Relaxed structures from a DFT study of these cases, among others:
- the reaction Sc(acac)* + F* + Hacac(g) → Sc(acac)2* + HF(g) at a top Sc atom (originally bonded to 6 F) on ScF3(100) at its sixfold site
- the reaction Sc(acac)2* + F* → Sc vacancy + ScF(acac)2(g) at a top Sc atom (originally bonded to 6 F) on ScF3(100) at its sixfold site
- the reaction Sc* + 3 F* → Sc vacancy + ScF3(g) at a top Sc atom (originally bonded to 6 F) on ScF3(100) at its sixfold site
- the reaction Sc* + 3 F* + 2 Hacac(g) → Sc vacancy + ScF(acac)2(g) + 2 HF(g) at a top Sc atom (originally bonded to 6 F) on ScF3(100) at its sixfold site
- the etch reaction ScF3(s) + 2 Hacac(g) → ScF(acac)2(g) + 2 HF(g) of bulk ScF3 (Pm-3m)
- the reaction Sc(acac)* + F* + Sn(acac)2(g) → Sc(acac)2* + SnF(acac)(g) at a top Sc atom (originally bonded to 6 F) on ScF3(100) at its sixfold site
- the reaction Sc* + 3 F* + 2 Sn(acac)2(g) → Sc vacancy + ScF(acac)2(g) + 2 SnF(acac)(g) at a top Sc atom (originally bonded to 6 F) on ScF3(100) at its sixfold site
- a top Sc atom (originally bonded to 6 F) carrying 1 acac (the surface has 1 F fewer) on ScF3(100) at its sixfold site

They can include metastable forms and reference structures, such as a clean host or a free molecule. Learned potentials proposed many of the starting structures, and made any amorphous part.

A slab (C10F88H14O4Sc30), relaxed in r2SCAN+rVV10 with the first 35 atoms held:
146
Lattice="12.7155 0 0 0 12.7155 0 0 0 32.5" pbc="T T F"
F 8.837 1.39 6.002
F 1.21 3.934 6.002
F 6.298 6.477 6
F 11.379 9.02 6.001
F 3.749 11.561 6.002
Sc 8.912 1.263 7.825
Sc 1.282 3.806 7.824
Sc 6.368 6.349 7.822
Sc 11.455 8.892 7.823
Sc 3.825 11.435 7.824
F 10.866 0.598 7.906
F 0.639 1.844 7.917
F 3.237 3.141 7.907
F 5.725 4.387 7.915
F 8.323 5.684 7.906
F 10.812 6.931 7.918
F 0.694 8.227 7.903
F 3.183 9.474 7.919
F 5.78 10.771 7.904
F 8.268 12.017 7.918
F 4.487 0.663 8.087
F 6.963 1.904 8.101
F 9.573 3.205 8.089
F 12.049 4.447 8.099
F 1.943 5.748 8.091
F 4.419 6.989 8.096
F 7.029 8.292 8.088
F 9.506 9.533 8.1
F 12.117 10.835 8.087
F 1.877 12.076 8.102
Sc 0.005 0.001 8.293
Sc 5.091 2.544 8.293
Sc 10.177 5.087 8.293
Sc 2.548 7.63 8.292
Sc 7.634 10.173 8.293
F 8.986 1.1 9.962
F 1.323 3.666 10
F 6.443 6.217 9.962
F 11.506 8.737 10.002
F 3.87 11.318 9.962
F 12.667 0.189 10.213
F 5.022 2.702 10.204
F 10.111 5.289 10.201
F 2.441 7.807 10.199
F 7.569 10.338 10.204
F 12.104 10.811 11.828
Sc 8.913 1.271 11.904
F 6.996 1.893 11.948
F 9.542 3.181 11.865
F 1.924 5.717 11.946
Sc 6.358 6.351 11.91
F 4.451 6.987 11.883
Sc 3.826 11.426 11.91
F 4.465 0.628 11.962
Sc 1.272 3.792 11.982
F 12.062 4.432 12.009
F 6.999 8.27 11.98
Sc 11.461 8.894 11.977
F 9.53 9.521 11.992
F 1.911 12.074 12.048
F 10.805 0.623 12.243
F 3.186 3.143 12.21
F 5.733 4.448 12.233
Sc 10.169 5.077 12.248
F 8.253 5.729 12.187
Sc 2.557 7.604 12.248
F 3.187 9.536 12.197
F 5.726 10.801 12.167
F 8.28 12.09 12.24
F 0.634 1.871 12.293
Sc 5.096 2.528 12.253
F 10.818 6.993 12.313
F 0.643 8.241 12.269
Sc 7.644 10.167 12.251
Sc 12.711 12.676 12.257
F 8.833 1.534 13.968
F 1.248 4.032 13.983
F 6.227 6.551 13.979
F 11.414 9.308 13.985
F 3.826 11.582 13.977
F 5.232 2.328 14.208
F 10.03 4.77 14.174
F 2.842 7.47 14.182
F 7.644 10.066 14.214
F 12.648 12.251 14.227
F 0.681 1.819 15.548
F 10.837 6.983 15.611
F 0.775 8.526 15.625
Sc 8.904 1.344 15.868
F 3.191 3.196 15.927
Sc 6.314 6.388 15.887
Sc 11.512 8.853 15.937
Sc 3.851 11.425 15.877
Sc 1.235 3.771 15.973
F 10.835 0.77 16.069
F 12.024 4.338 16.077
F 5.781 4.469 16.062
F 8.192 5.791 16.123
F 8.411 12.128 16.05
Sc 0.043 0.044 16.213
F 1.813 5.716 16.172
F 9.574 9.412 16.181
F 3.366 9.535 16.161
F 5.752 10.91 16.151
F 1.903 11.87 16.157
F 4.341 0.579 16.35
F 7.023 1.809 16.303
Sc 5.065 2.539 16.307
Sc 10.173 5.144 16.252
Sc 2.503 7.622 16.273
F 6.913 8.252 16.308
Sc 7.689 10.17 16.318
F 9.448 3.167 16.416
F 4.468 6.907 16.404
O 11.768 10.839 17.028
O 12.019 8.086 17.759
O 1.241 3.321 17.944
O 0.555 0.597 18.046
F 10.248 5.485 18.072
F 2.264 7.804 18.108
F 4.975 2.717 18.152
F 7.758 10.392 18.157
C 11.25 10.864 18.245
H 9.525 12.053 18.21
H 11.01 0.301 18.413
C 10.511 12.091 18.684
C 11.804 8.52 18.921
C 1.362 0.612 19.048
C 1.873 3.057 19.006
H 1.803 11.24 18.953
C 11.31 9.823 19.154
H 2.223 5.138 19.341
H 3.654 4.085 19.419
C 1.962 1.757 19.548
C 2.596 4.175 19.686
C 1.606 12.005 19.709
H 10.348 12.079 19.759
H 11.536 6.653 19.855
H 0.432 7.344 20.005
C 12.081 7.582 20.042
H 10.941 10.034 20.147
H 0.694 11.688 20.225
H 2.59 1.641 20.42
H 2.423 12.041 20.425
H 2.525 4.096 20.771
H 11.824 7.994 21.015

A slab (C10F88H14O4Sc30), relaxed in r2SCAN+rVV10 with the first 35 atoms held:
146
Lattice="12.7155 0 0 0 12.7155 0 0 0 32.5" pbc="T T F"
F 8.837 1.39 6.002
F 1.21 3.934 6.002
F 6.298 6.477 6
F 11.379 9.02 6.001
F 3.749 11.561 6.002
Sc 8.912 1.263 7.825
Sc 1.282 3.806 7.824
Sc 6.368 6.349 7.822
Sc 11.455 8.892 7.823
Sc 3.825 11.435 7.824
F 10.866 0.598 7.906
F 0.639 1.844 7.917
F 3.237 3.141 7.907
F 5.725 4.387 7.915
F 8.323 5.684 7.906
F 10.812 6.931 7.918
F 0.694 8.227 7.903
F 3.183 9.474 7.919
F 5.78 10.771 7.904
F 8.268 12.017 7.918
F 4.487 0.663 8.087
F 6.963 1.904 8.101
F 9.573 3.205 8.089
F 12.049 4.447 8.099
F 1.943 5.748 8.091
F 4.419 6.989 8.096
F 7.029 8.292 8.088
F 9.506 9.533 8.1
F 12.117 10.835 8.087
F 1.877 12.076 8.102
Sc 0.005 0.001 8.293
Sc 5.091 2.544 8.293
Sc 10.177 5.087 8.293
Sc 2.548 7.63 8.292
Sc 7.634 10.173 8.293
F 9.046 1.124 9.962
F 1.351 3.683 9.999
F 6.446 6.298 9.965
F 11.546 8.752 9.959
F 3.942 11.367 10.008
F 12.574 0.171 10.207
F 4.949 2.61 10.2
F 10.093 5.242 10.205
F 2.446 7.755 10.203
F 7.494 10.306 10.21
F 7.01 1.881 11.849
Sc 8.927 1.262 11.904
Sc 6.368 6.351 11.918
Sc 11.447 8.894 11.901
F 9.528 9.519 11.873
F 1.902 12.092 11.855
F 9.559 3.174 11.983
Sc 1.295 3.805 11.979
F 12.075 4.441 11.974
F 5.743 4.451 12.031
F 1.931 5.73 11.975
F 4.454 6.99 12.011
F 12.08 10.81 11.953
Sc 3.817 11.435 11.985
F 6.991 8.269 12.079
F 3.205 9.517 12.111
F 4.486 0.626 12.17
F 0.648 1.891 12.247
Sc 5.126 2.538 12.245
F 8.272 5.73 12.19
F 10.828 6.996 12.221
F 0.627 8.274 12.243
F 8.299 12.077 12.186
Sc 0.029 12.698 12.246
F 10.82 0.627 12.319
F 3.206 3.16 12.26
Sc 10.189 5.078 12.257
Sc 2.547 7.623 12.258
Sc 7.645 10.168 12.261
F 5.731 10.813 12.33
F 8.707 1.458 13.959
F 1.177 4.039 13.98
F 6.263 6.344 14.001
F 11.282 9.106 13.965
F 3.433 11.448 14.003
F 5.512 2.66 14.159
F 10.162 4.965 14.217
F 2.618 7.579 14.225
F 7.954 10.026 14.198
F 0.228 12.369 14.211
F 4.249 0.738 15.611
F 0.865 1.786 15.595
F 5.774 10.82 15.64
F 3.291 3.369 15.733
F 10.824 0.71 15.892
Sc 8.883 1.294 15.852
Sc 6.363 6.328 15.915
Sc 11.414 8.958 15.864
Sc 3.893 11.483 15.948
Sc 1.328 3.781 15.962
F 12.094 4.324 16.143
F 10.89 7.047 16.076
F 0.601 8.425 16.107
F 8.4 12.102 16.146
Sc 0.043 0.088 16.215
Sc 5.059 2.515 16.215
F 1.837 5.733 16.223
F 8.259 5.765 16.164
F 6.968 8.21 16.216
F 3.313 9.554 16.172
F 11.947 10.876 16.227
F 7.023 1.788 16.345
F 9.487 3.12 16.333
F 5.835 4.459 16.33
Sc 10.223 5.081 16.337
F 4.499 6.92 16.328
Sc 2.551 7.639 16.335
Sc 7.61 10.177 16.282
F 9.579 9.48 16.431
O 1.93 11.802 17.021
O 4.692 12.054 17.753
O 1.403 3.183 17.879
F 4.707 2.373 18.044
O 12.515 0.81 18.062
F 7.33 10.346 18.105
F 10.241 5.199 18.179
F 2.372 7.761 18.183
H 0.814 9.582 18.319
C 1.906 11.365 18.273
H 12.485 11.012 18.397
C 0.712 10.591 18.733
C 4.235 11.992 18.923
C 1.391 3.094 19.138
C 2.924 11.533 19.189
C 12.466 1.206 19.28
H 2.141 5.041 19.546
H 3.325 3.743 19.61
H 10.452 0.926 19.848
C 0.556 2.196 19.832
H 0.706 10.497 19.816
H 5.383 0.735 19.877
C 2.3 4.014 19.884
H 6.088 11.835 19.911
H 11.418 12.182 19.979
C 5.155 12.39 20.023
C 11.433 0.543 20.144
H 2.703 11.254 20.209
H 0.496 2.325 20.904
H 2.178 3.949 20.963
H 4.727 12.235 21.01
H 11.576 0.757 21.2

A slab (C10F88H14O4Sc30), relaxed in r2SCAN+rVV10 with the first 35 atoms held:
146
Lattice="12.7155 0 0 0 12.7155 0 0 0 32.5" pbc="T T F"
F 8.837 1.39 6.002
F 1.21 3.934 6.002
F 6.298 6.477 6
F 11.379 9.02 6.001
F 3.749 11.561 6.002
Sc 8.912 1.263 7.825
Sc 1.282 3.806 7.824
Sc 6.368 6.349 7.822
Sc 11.455 8.892 7.823
Sc 3.825 11.435 7.824
F 10.866 0.598 7.906
F 0.639 1.844 7.917
F 3.237 3.141 7.907
F 5.725 4.387 7.915
F 8.323 5.684 7.906
F 10.812 6.931 7.918
F 0.694 8.227 7.903
F 3.183 9.474 7.919
F 5.78 10.771 7.904
F 8.268 12.017 7.918
F 4.487 0.663 8.087
F 6.963 1.904 8.101
F 9.573 3.205 8.089
F 12.049 4.447 8.099
F 1.943 5.748 8.091
F 4.419 6.989 8.096
F 7.029 8.292 8.088
F 9.506 9.533 8.1
F 12.117 10.835 8.087
F 1.877 12.076 8.102
Sc 0.005 0.001 8.293
Sc 5.091 2.544 8.293
Sc 10.177 5.087 8.293
Sc 2.548 7.63 8.292
Sc 7.634 10.173 8.293
F 8.999 1.126 9.996
F 1.323 3.672 10.003
F 6.408 6.206 9.967
F 11.516 8.722 9.964
F 3.909 11.306 9.958
F 12.635 0.197 10.209
F 5.013 2.704 10.203
F 10.132 5.274 10.205
F 2.456 7.803 10.203
F 7.54 10.353 10.2
F 12.094 10.805 11.822
F 6.997 1.897 11.909
F 1.926 5.727 11.943
Sc 6.363 6.346 11.916
F 6.991 8.262 11.904
Sc 11.451 8.898 11.905
Sc 3.82 11.433 11.902
F 1.91 12.082 11.919
F 4.476 0.623 11.982
Sc 8.916 1.263 11.97
F 9.572 3.182 11.951
Sc 1.289 3.791 11.986
F 12.081 4.447 12.039
F 4.448 6.988 11.983
F 9.528 9.52 11.958
F 3.198 3.138 12.199
F 5.733 4.452 12.246
F 8.261 5.723 12.163
Sc 2.545 7.614 12.248
F 3.179 9.538 12.188
Sc 7.628 10.156 12.237
F 5.711 10.796 12.227
F 10.815 0.594 12.28
F 0.638 1.875 12.303
Sc 5.114 2.524 12.257
Sc 10.182 5.08 12.255
F 10.82 7.014 12.277
F 0.625 8.258 12.252
F 8.277 12.064 12.256
Sc 0.008 12.678 12.254
F 8.743 1.523 13.986
F 1.321 4.047 13.986
F 6.317 6.558 13.998
F 11.382 9.287 13.96
F 3.676 11.605 13.967
F 5.26 2.349 14.213
F 10.105 5.003 14.207
F 2.686 7.551 14.211
F 7.62 9.853 14.175
F 0.147 12.148 14.188
F 10.979 0.848 15.409
F 0.835 1.81 15.531
F 8.347 12.025 15.699
Sc 11.441 8.941 15.84
Sc 9.021 1.219 15.929
Sc 6.377 6.384 15.908
F 0.655 8.469 15.915
Sc 3.781 11.459 15.867
F 3.282 3.223 15.996
Sc 1.318 3.763 15.974
F 12.097 4.35 16.046
F 10.949 7.05 15.99
F 5.676 10.862 16.047
Sc 12.699 0.111 16.138
F 5.855 4.471 16.114
F 1.873 5.718 16.206
F 8.261 5.817 16.178
F 9.527 9.393 16.192
F 3.286 9.559 16.166
Sc 7.621 10.199 16.246
F 4.379 0.577 16.325
F 7.102 1.758 16.335
Sc 5.174 2.513 16.323
F 9.522 3.141 16.321
Sc 10.221 5.066 16.312
Sc 2.54 7.616 16.308
F 1.877 11.929 16.289
F 4.496 6.92 16.367
F 6.915 8.246 16.391
O 11.73 10.874 16.876
O 9.85 0.407 17.668
O 1.204 3.313 17.936
O 0.296 0.624 18.038
F 10.311 5.364 18.135
F 2.23 7.833 18.133
F 7.685 10.58 18.068
C 11.388 10.575 18.12
F 5.058 2.654 18.173
H 11.269 8.408 18.23
H 0.216 9.057 18.302
C 11.896 9.239 18.601
C 9.773 12.44 18.717
H 1.554 11.228 18.893
C 1.117 0.592 19.027
C 1.795 3 19.01
C 10.577 11.292 18.966
H 3.574 4.085 19.213
H 7.946 0.634 19.312
C 1.78 1.697 19.544
H 2.116 5.039 19.535
C 2.587 4.069 19.69
H 11.82 9.146 19.682
C 1.332 11.967 19.667
C 8.808 0.154 19.774
H 10.41 10.827 19.928
H 0.407 11.648 20.153
H 9.304 0.897 20.407
H 2.389 1.532 20.422
H 2.135 11.98 20.4
H 8.485 12.037 20.393
H 2.73 3.87 20.751

A slab (C10F88H14O4Sc30), relaxed in r2SCAN+rVV10 with the first 35 atoms held:
146
Lattice="12.7155 0 0 0 12.7155 0 0 0 32.5" pbc="T T F"
F 8.837 1.39 6.002
F 1.21 3.934 6.002
F 6.298 6.477 6
F 11.379 9.02 6.001
F 3.749 11.561 6.002
Sc 8.912 1.263 7.825
Sc 1.282 3.806 7.824
Sc 6.368 6.349 7.822
Sc 11.455 8.892 7.823
Sc 3.825 11.435 7.824
F 10.866 0.598 7.906
F 0.639 1.844 7.917
F 3.237 3.141 7.907
F 5.725 4.387 7.915
F 8.323 5.684 7.906
F 10.812 6.931 7.918
F 0.694 8.227 7.903
F 3.183 9.474 7.919
F 5.78 10.771 7.904
F 8.268 12.017 7.918
F 4.487 0.663 8.087
F 6.963 1.904 8.101
F 9.573 3.205 8.089
F 12.049 4.447 8.099
F 1.943 5.748 8.091
F 4.419 6.989 8.096
F 7.029 8.292 8.088
F 9.506 9.533 8.1
F 12.117 10.835 8.087
F 1.877 12.076 8.102
Sc 0.005 0.001 8.293
Sc 5.091 2.544 8.293
Sc 10.177 5.087 8.293
Sc 2.548 7.63 8.292
Sc 7.634 10.173 8.293
F 8.997 1.124 9.97
F 1.325 3.675 10.014
F 6.421 6.218 9.97
F 11.513 8.713 9.96
F 3.891 11.312 9.961
F 12.661 0.181 10.214
F 4.986 2.716 10.2
F 10.134 5.273 10.208
F 2.455 7.789 10.205
F 7.55 10.338 10.201
F 6.997 1.922 11.838
F 12.117 10.794 11.819
Sc 8.908 1.269 11.931
F 9.594 3.175 11.944
Sc 6.369 6.345 11.92
F 7.024 8.256 11.949
Sc 11.457 8.895 11.899
Sc 3.816 11.432 11.907
F 4.496 0.615 11.978
Sc 1.292 3.784 12
F 12.094 4.467 12.048
F 1.952 5.715 11.964
F 4.462 7.008 11.976
F 9.539 9.539 11.968
F 1.912 12.099 11.976
F 10.791 0.568 12.222
Sc 5.117 2.522 12.248
F 3.195 3.113 12.214
F 5.72 4.457 12.242
F 8.262 5.701 12.177
F 3.159 9.542 12.181
Sc 7.632 10.164 12.24
F 5.707 10.771 12.199
F 8.254 12.08 12.234
F 0.612 1.877 12.313
Sc 10.189 5.077 12.26
F 10.804 7.018 12.288
Sc 2.552 7.61 12.253
F 0.622 8.232 12.253
Sc 12.71 12.675 12.277
F 8.646 1.542 13.939
F 11.401 9.285 13.948
F 1.335 4.033 14.003
F 6.315 6.551 14.001
F 3.74 11.585 13.972
F 5.306 2.337 14.2
F 10.123 4.964 14.216
F 2.721 7.561 14.215
F 7.646 9.967 14.196
F 0.083 12.134 14.212
F 10.964 0.964 15.072
F 0.744 1.843 15.559
Sc 9.1 1.263 15.827
Sc 11.468 8.916 15.819
Sc 6.399 6.382 15.908
F 0.661 8.385 15.907
Sc 3.749 11.48 15.878
F 8.417 12.072 15.875
F 3.309 3.178 15.998
Sc 1.349 3.752 15.998
F 10.924 7.045 15.976
F 12.137 4.392 16.096
F 5.859 4.476 16.091
F 5.673 10.864 16.103
Sc 12.554 0.16 16.15
F 1.944 5.7 16.206
F 8.277 5.793 16.176
F 9.575 9.455 16.19
F 3.259 9.579 16.193
F 1.851 11.996 16.19
F 4.421 0.575 16.334
F 7.182 1.791 16.31
Sc 5.225 2.501 16.308
Sc 10.248 5.074 16.323
Sc 2.568 7.61 16.315
Sc 7.627 10.213 16.278
F 9.582 3.134 16.368
F 4.536 6.948 16.391
F 6.973 8.248 16.355
O 11.905 10.773 16.875
O 10.513 0.407 17.341
O 0.432 0.614 18.02
O 1.283 3.319 17.966
F 10.297 5.382 18.147
F 2.234 7.826 18.137
F 7.721 10.507 18.114
C 11.541 10.538 18.117
F 5.161 2.654 18.159
H 11.183 8.405 18.24
H 0.183 8.881 18.391
C 10.205 12.584 18.453
C 11.872 9.17 18.638
H 1.71 11.164 18.632
H 8.151 0.034 18.852
C 1.353 0.538 18.904
C 10.824 11.407 18.911
C 1.961 2.963 18.977
H 9.057 1.552 19.088
C 9.084 0.47 19.227
H 3.687 4.142 19.155
C 2.045 1.631 19.419
C 1.648 11.885 19.451
H 2.198 4.973 19.632
C 2.736 4.027 19.684
H 11.734 9.109 19.715
H 10.544 11.051 19.892
H 2.564 11.86 20.037
H 0.818 11.569 20.089
H 2.737 1.435 20.226
H 9.145 0.227 20.286
H 2.96 3.761 20.716
